Relaxed structures from a DFT study of these cases:
- the reaction HfI2* + Cl* + HI(g) → HfI3* + HCl(g) at a top Hf atom (originally bonded to 4 O and 3 Cl) on chlorinated monoclinic HfO2(-111), with 9.2 Cl per nm²
- the reaction HfI3* + Cl* → Hf vacancy + HfClI3(g) at a top Hf atom (originally bonded to 4 O and 3 Cl) on chlorinated monoclinic HfO2(-111), with 9.2 Cl per nm²
- the reaction Hf* + 4 Cl* → Hf vacancy + HfCl4(g) at a top Hf atom (originally bonded to 4 O and 3 Cl) on chlorinated monoclinic HfO2(-111), with 9.2 Cl per nm²
- the reaction Hf* + 4 Cl* + 3 HI(g) → Hf vacancy + HfClI3(g) + 3 HCl(g) at a top Hf atom (originally bonded to 4 O and 3 Cl) on chlorinated monoclinic HfO2(-111), with 9.2 Cl per nm²
- a top Hf atom (originally bonded to 4 O and 3 Cl) carrying 2 I (the surface has 2 Cl fewer) on chlorinated monoclinic HfO2(-111), with 9.2 Cl per nm²
- a top Hf atom (originally bonded to 4 O and 3 Cl) carrying 3 I (the surface has 3 Cl fewer) on chlorinated monoclinic HfO2(-111), with 9.2 Cl per nm²

They can include metastable forms and reference structures, such as a clean host or a free molecule. Learned potentials proposed many of the starting structures, and made any amorphous part.

A slab (21 Cl, 36 Hf, 3 I and 60 O atoms), relaxed in r2SCAN+rVV10 with the first 42 atoms held:
120
Lattice="11.8704 0 0 -4.9449 11.0328 0 0 0 30" pbc="T T F"
Cl 4.511 2.11 6
Cl -1.092 5.788 6.001
Cl 5.171 9.465 6
Cl -0.351 2.509 6.469
Cl 5.913 6.187 6.468
Cl 0.31 9.863 6.469
Cl 7.944 3.608 6.684
Cl 2.34 7.286 6.684
Cl -3.265 10.963 6.684
Cl 7.888 0.628 6.99
Cl 2.283 4.305 6.99
Cl -3.322 7.982 6.99
O 10.39 0.469 8.192
Hf 9.594 2.335 8.177
O 4.785 4.146 8.191
Hf 3.989 6.012 8.177
O -0.821 7.824 8.192
Hf -1.616 9.69 8.177
Hf 3.752 2.41 8.281
Hf -1.853 6.087 8.281
Hf 4.413 9.765 8.281
O 4.139 0.48 8.472
O -1.466 4.158 8.473
O 4.799 7.835 8.473
Hf 6.124 0.074 8.667
Hf 0.519 3.752 8.666
Hf 6.784 7.429 8.666
O 1.78 2.051 8.759
O 8.045 5.729 8.76
O 2.44 9.406 8.759
Hf 0.452 0.42 8.874
Hf 6.717 4.098 8.874
Hf 1.112 7.775 8.874
O 5.896 2.092 9.122
O 0.29 5.77 9.121
O 6.556 9.447 9.121
O -0.585 2.196 9.509
O 5.681 5.873 9.509
O 0.076 9.551 9.509
O 8.383 2.891 9.671
O 2.777 6.569 9.671
O -2.828 10.246 9.671
O 3.76 2.919 10.384
O -1.846 6.6 10.389
O 4.416 10.266 10.386
O 6.624 0.187 10.747
O 1.016 3.867 10.745
O 7.278 7.543 10.748
O 0.232 0.286 10.984
O 6.498 3.972 10.982
O 0.889 7.642 10.985
Hf 5.438 2.039 11.285
Hf -0.172 5.707 11.284
Hf 6.096 9.391 11.281
O 4.196 0.412 11.466
O -1.414 4.087 11.454
O 4.858 7.764 11.487
Hf -0.27 2.311 11.619
Hf 5.992 5.995 11.634
Hf 0.394 9.663 11.617
Hf 8.526 3.474 11.664
Hf 2.921 7.154 11.675
Hf -2.679 10.827 11.665
O 9.67 1.695 11.8
O 4.064 5.378 11.836
O -1.536 9.042 11.828
Hf 8.426 0.068 11.977
Hf 2.826 3.741 11.977
Hf -2.779 7.414 11.982
O 1.769 1.81 12.286
O 8.018 5.505 12.29
O 2.426 9.162 12.297
O 7.244 1.908 12.516
O 1.622 5.589 12.514
O -3.979 9.246 12.516
O 4.525 2.904 12.866
O -1.114 6.513 12.894
O 5.166 10.234 12.873
O -0.098 2.897 13.628
O 0.537 10.212 13.629
O 6.134 6.541 13.704
O -2.38 10.908 13.742
O 8.849 3.593 13.75
O 3.208 7.237 13.78
O 2.368 3.677 14.115
O 3.001 11.026 14.121
O -3.241 7.354 14.159
Hf 1.559 1.674 14.4
Hf 7.818 5.345 14.403
Hf 2.208 9.027 14.418
O 0.217 0.043 14.481
O 6.494 3.723 14.477
O 0.847 7.409 14.547
Hf 7.738 2.004 14.583
Hf 2.087 5.682 14.565
Hf -3.489 9.376 14.564
O 9.729 1.615 14.706
O 3.529 1.63 14.93
O 4.052 5.307 14.902
O -1.523 8.981 14.869
Hf 4.511 3.383 14.993
Hf -1.123 7.048 15.016
O 4.175 8.974 15.018
Hf 5.163 10.735 14.967
Hf -1.356 3.44 15.109
Hf -0.682 10.807 15.11
O -2.162 5.307 15.159
Hf 4.893 7.109 15.192
Cl 0.366 5.068 16.246
Cl 5.959 1.551 16.29
Cl 0.239 2.083 16.584
Cl 0.958 9.61 16.584
Cl 8.742 3.134 16.849
I 6.697 8.935 16.832
Cl -2.467 10.796 16.859
Cl 9.008 0.018 17.143
I 6.545 5.53 17.069
Cl 3.475 3.467 17.212
I 2.965 7.045 17.347
Cl -1.662 7.345 17.357

A slab (21 Cl, 36 Hf, 3 I and 60 O atoms), relaxed in r2SCAN+rVV10 with the first 42 atoms held:
120
Lattice="11.8704 0 0 -4.9449 11.0328 0 0 0 30" pbc="T T F"
Cl 4.511 2.11 6
Cl -1.092 5.788 6.001
Cl 5.171 9.465 6
Cl -0.351 2.509 6.469
Cl 5.913 6.187 6.468
Cl 0.31 9.863 6.469
Cl 7.944 3.608 6.684
Cl 2.34 7.286 6.684
Cl -3.265 10.963 6.684
Cl 7.888 0.628 6.99
Cl 2.283 4.305 6.99
Cl -3.322 7.982 6.99
O 10.39 0.469 8.192
Hf 9.594 2.335 8.177
O 4.785 4.146 8.191
Hf 3.989 6.012 8.177
O -0.821 7.824 8.192
Hf -1.616 9.69 8.177
Hf 3.752 2.41 8.281
Hf -1.853 6.087 8.281
Hf 4.413 9.765 8.281
O 4.139 0.48 8.472
O -1.466 4.158 8.473
O 4.799 7.835 8.473
Hf 6.124 0.074 8.667
Hf 0.519 3.752 8.666
Hf 6.784 7.429 8.666
O 1.78 2.051 8.759
O 8.045 5.729 8.76
O 2.44 9.406 8.759
Hf 0.452 0.42 8.874
Hf 6.717 4.098 8.874
Hf 1.112 7.775 8.874
O 5.896 2.092 9.122
O 0.29 5.77 9.121
O 6.556 9.447 9.121
O -0.585 2.196 9.509
O 5.681 5.873 9.509
O 0.076 9.551 9.509
O 8.383 2.891 9.671
O 2.777 6.569 9.671
O -2.828 10.246 9.671
O 3.769 2.917 10.372
O -1.877 6.588 10.419
O 4.45 10.276 10.375
O 6.623 0.206 10.735
O 0.997 3.854 10.732
O 7.288 7.545 10.756
O 0.233 0.277 10.995
O 6.497 3.98 10.966
O 0.875 7.644 10.995
Hf 5.455 2.011 11.234
Hf -0.187 5.71 11.271
Hf 6.123 9.366 11.268
O 4.846 7.759 11.398
O 4.207 0.408 11.483
O -1.414 4.088 11.515
Hf -0.276 2.291 11.635
Hf 5.965 5.977 11.562
Hf 8.521 3.49 11.705
Hf 2.908 7.19 11.718
Hf 0.393 9.656 11.657
Hf -2.679 10.818 11.702
O 9.659 1.693 11.842
O 4.059 5.363 11.847
O -1.547 9.04 11.829
Hf 8.393 0.077 11.925
Hf 2.783 3.764 11.93
Hf -2.796 7.441 12.035
O 1.783 1.821 12.292
O 2.446 9.201 12.252
O 7.937 5.514 12.386
O 7.22 1.981 12.491
O 1.576 5.564 12.466
O -3.956 9.271 12.56
O 4.536 2.861 12.834
O -1.093 6.562 12.92
O 5.157 10.161 12.865
O -0.178 2.718 13.648
O 0.487 10.08 13.656
O 8.86 3.563 13.835
O 3.017 7.237 13.756
O -2.289 10.964 13.812
O 7.986 0.045 13.984
O 2.535 3.733 14.039
Cl 5.775 6.751 13.976
O -3.214 7.358 14.194
Hf 1.523 1.674 14.42
O 0.257 0.095 14.527
Hf 7.832 5.368 14.529
Hf 1.912 5.695 14.544
Hf 2.239 9.029 14.478
Hf 7.641 1.979 14.597
O 6.489 3.843 14.713
Hf -3.419 9.389 14.711
Hf 4.548 3.171 14.788
Hf 5.116 10.625 14.814
O 0.096 5.051 14.997
Hf -1.068 6.915 14.999
O 0.917 7.46 15.04
O -1.449 8.917 15.039
O 5.734 1.461 15.071
O 9.651 1.52 15.16
Hf -1.306 3.501 15.163
Hf -0.624 10.893 15.185
O 3.328 1.72 15.419
O -2.288 5.285 15.429
O 3.858 9.268 15.507
Cl 3.695 5.136 16.277
Cl 6.558 9.04 16.284
Cl 0.511 2.517 16.627
Cl 1.113 9.982 16.709
Cl 7.014 6.041 16.85
Cl -2.566 10.577 16.907
I 8.654 2.944 17.54
I -1.275 6.872 17.974
Hf 8.048 5.572 19.133
I 5.743 4.286 19.831
Cl 7.518 7.667 19.946
Cl 9.469 4.689 20.738

A slab (21 Cl, 36 Hf, 3 I and 60 O atoms), relaxed in r2SCAN+rVV10 with the first 42 atoms held:
120
Lattice="11.8704 0 0 -4.9449 11.0328 0 0 0 30" pbc="T T F"
Cl 4.511 2.11 6
Cl -1.092 5.788 6.001
Cl 5.171 9.465 6
Cl -0.351 2.509 6.469
Cl 5.913 6.187 6.468
Cl 0.31 9.863 6.469
Cl 7.944 3.608 6.684
Cl 2.34 7.286 6.684
Cl -3.265 10.963 6.684
Cl 7.888 0.628 6.99
Cl 2.283 4.305 6.99
Cl -3.322 7.982 6.99
O 10.39 0.469 8.192
Hf 9.594 2.335 8.177
O 4.785 4.146 8.191
Hf 3.989 6.012 8.177
O -0.821 7.824 8.192
Hf -1.616 9.69 8.177
Hf 3.752 2.41 8.281
Hf -1.853 6.087 8.281
Hf 4.413 9.765 8.281
O 4.139 0.48 8.472
O -1.466 4.158 8.473
O 4.799 7.835 8.473
Hf 6.124 0.074 8.667
Hf 0.519 3.752 8.666
Hf 6.784 7.429 8.666
O 1.78 2.051 8.759
O 8.045 5.729 8.76
O 2.44 9.406 8.759
Hf 0.452 0.42 8.874
Hf 6.717 4.098 8.874
Hf 1.112 7.775 8.874
O 5.896 2.092 9.122
O 0.29 5.77 9.121
O 6.556 9.447 9.121
O -0.585 2.196 9.509
O 5.681 5.873 9.509
O 0.076 9.551 9.509
O 8.383 2.891 9.671
O 2.777 6.569 9.671
O -2.828 10.246 9.671
O 3.769 2.915 10.377
O -1.876 6.588 10.419
O 4.45 10.275 10.374
O 6.622 0.207 10.736
O 0.999 3.851 10.733
O 7.288 7.546 10.756
O 0.234 0.279 10.994
O 6.496 3.978 10.966
O 0.875 7.644 10.995
Hf 5.452 2.012 11.239
Hf -0.185 5.711 11.271
Hf 6.124 9.366 11.267
O 4.845 7.759 11.397
O 4.208 0.409 11.487
O -1.412 4.089 11.515
Hf -0.275 2.29 11.633
Hf 5.964 5.977 11.559
Hf 8.522 3.49 11.7
Hf 2.907 7.19 11.717
Hf 0.393 9.657 11.659
Hf -2.679 10.819 11.704
O 9.659 1.692 11.838
O 4.058 5.362 11.848
O -1.548 9.042 11.829
Hf 8.393 0.075 11.923
Hf 2.785 3.761 11.937
Hf -2.797 7.445 12.034
O 1.782 1.819 12.3
O 2.444 9.202 12.251
O 7.937 5.516 12.378
O 7.221 1.978 12.493
O 1.578 5.561 12.466
O -3.957 9.276 12.557
O 4.539 2.86 12.846
O -1.085 6.572 12.921
O 5.157 10.16 12.865
O -0.18 2.715 13.648
O 0.483 10.075 13.661
O 8.859 3.557 13.819
O 3.013 7.239 13.754
O -2.289 10.963 13.818
O 7.983 0.041 13.981
O 2.535 3.729 14.047
Cl 5.773 6.752 13.972
O -3.218 7.367 14.183
Hf 1.522 1.672 14.427
O 0.256 0.093 14.532
Hf 7.827 5.367 14.514
Hf 1.913 5.693 14.544
Hf 2.238 9.027 14.48
Hf 7.645 1.978 14.585
O 6.494 3.836 14.708
Hf -3.418 9.388 14.713
Hf 4.552 3.17 14.807
Hf 5.115 10.621 14.815
O 0.1 5.047 15.002
Hf -1.063 6.918 14.994
O 5.742 1.458 15.082
O 0.921 7.457 15.053
O -1.45 8.916 15.06
O 9.645 1.51 15.161
Hf -1.312 3.502 15.15
Hf -0.622 10.894 15.194
O 3.327 1.719 15.426
O -2.28 5.298 15.379
O 3.856 9.265 15.509
Cl 3.692 5.154 16.271
Cl 6.559 9.03 16.285
Cl 0.468 2.509 16.639
Cl 1.111 9.977 16.717
Cl 7.022 6.027 16.835
Cl -2.572 10.583 16.913
Cl 8.706 3.12 17.07
I -1.382 6.751 18
Hf 8.079 5.017 18.908
I 5.843 3.406 19.126
Cl 9.568 3.887 20.274
I 7.255 7.031 20.479

A slab (21 Cl, 36 Hf, 3 I and 60 O atoms), relaxed in r2SCAN+rVV10 with the first 42 atoms held:
120
Lattice="11.8704 0 0 -4.9449 11.0328 0 0 0 30" pbc="T T F"
Cl 4.511 2.11 6
Cl -1.092 5.788 6.001
Cl 5.171 9.465 6
Cl -0.351 2.509 6.469
Cl 5.913 6.187 6.468
Cl 0.31 9.863 6.469
Cl 7.944 3.608 6.684
Cl 2.34 7.286 6.684
Cl -3.265 10.963 6.684
Cl 7.888 0.628 6.99
Cl 2.283 4.305 6.99
Cl -3.322 7.982 6.99
O 10.39 0.469 8.192
Hf 9.594 2.335 8.177
O 4.785 4.146 8.191
Hf 3.989 6.012 8.177
O -0.821 7.824 8.192
Hf -1.616 9.69 8.177
Hf 3.752 2.41 8.281
Hf -1.853 6.087 8.281
Hf 4.413 9.765 8.281
O 4.139 0.48 8.472
O -1.466 4.158 8.473
O 4.799 7.835 8.473
Hf 6.124 0.074 8.667
Hf 0.519 3.752 8.666
Hf 6.784 7.429 8.666
O 1.78 2.051 8.759
O 8.045 5.729 8.76
O 2.44 9.406 8.759
Hf 0.452 0.42 8.874
Hf 6.717 4.098 8.874
Hf 1.112 7.775 8.874
O 5.896 2.092 9.122
O 0.29 5.77 9.121
O 6.556 9.447 9.121
O -0.585 2.196 9.509
O 5.681 5.873 9.509
O 0.076 9.551 9.509
O 8.383 2.891 9.671
O 2.777 6.569 9.671
O -2.828 10.246 9.671
O 3.764 2.914 10.354
O -1.876 6.578 10.415
O 4.446 10.286 10.387
O 6.62 0.187 10.732
O 0.991 3.858 10.725
O 7.287 7.538 10.762
O 0.235 0.281 10.996
O 6.498 3.985 10.96
O 0.881 7.644 10.996
Hf 5.469 2.005 11.233
Hf -0.18 5.698 11.254
Hf 6.105 9.385 11.284
O 4.856 7.762 11.426
O 4.214 0.406 11.507
O -1.408 4.088 11.548
Hf 5.965 5.969 11.562
Hf -0.272 2.297 11.651
Hf 8.515 3.464 11.718
Hf 2.913 7.193 11.716
Hf 0.4 9.647 11.652
Hf -2.677 10.819 11.69
O 4.052 5.376 11.823
O -1.556 9.033 11.809
Hf 8.387 0.1 11.948
O 9.675 1.693 11.853
Hf 2.788 3.767 11.907
Hf -2.808 7.447 12.011
O 1.782 1.822 12.286
O 2.471 9.207 12.263
O 7.234 1.975 12.443
O 7.95 5.489 12.389
O 1.575 5.566 12.464
O -3.963 9.273 12.557
O 4.524 2.914 12.776
O -1.087 6.569 12.903
O 5.169 10.194 12.896
O 0.478 9.968 13.648
O -0.189 2.687 13.685
O 3.038 7.224 13.759
O -2.306 10.944 13.803
O 8.868 3.549 13.91
O 8.025 0.079 14.018
O 2.54 3.721 14.024
Cl 5.765 6.675 14.013
O -3.236 7.331 14.162
Hf 1.527 1.659 14.42
Hf 7.844 5.34 14.498
Hf 1.929 5.68 14.536
Hf 2.258 9.02 14.469
O 0.246 0.079 14.588
O 5.631 1.373 14.694
Hf 7.595 1.973 14.734
Hf 4.542 3.127 14.737
O 6.47 3.845 14.664
Hf -3.443 9.368 14.695
Hf -1.051 6.901 14.91
Hf 5.096 10.677 14.861
O 0.094 5.049 14.985
O 0.93 7.447 15.011
O -1.477 8.875 15.033
Hf -0.639 10.87 15.139
Hf -1.285 3.501 15.241
O 9.639 1.58 15.368
O 3.327 1.7 15.435
O -2.3 5.338 15.503
O 3.871 9.281 15.521
Cl 6.56 8.881 16.228
Cl 3.687 5.107 16.284
Cl 0.662 2.516 16.599
Cl 1.102 9.992 16.664
Cl -2.57 10.522 16.903
Cl 7.141 2.155 17.101
Cl 7.048 5.659 17.075
Cl 9.946 3.661 17.811
I -0.635 7.046 18.038
Hf 8.848 5.757 18.697
I 7.86 8.064 19.722
I 8.533 4.366 20.966

A molecule (1 Cl, 1 Hf and 3 I atoms), relaxed in r2SCAN+rVV10:
5
pbc="F F F"
Hf -0.003 0.044 0.049
Cl -0.081 1.563 1.765
I 1.413 -2.076 0.824
I 1.154 1.174 -2.068
I -2.483 -0.706 -0.57
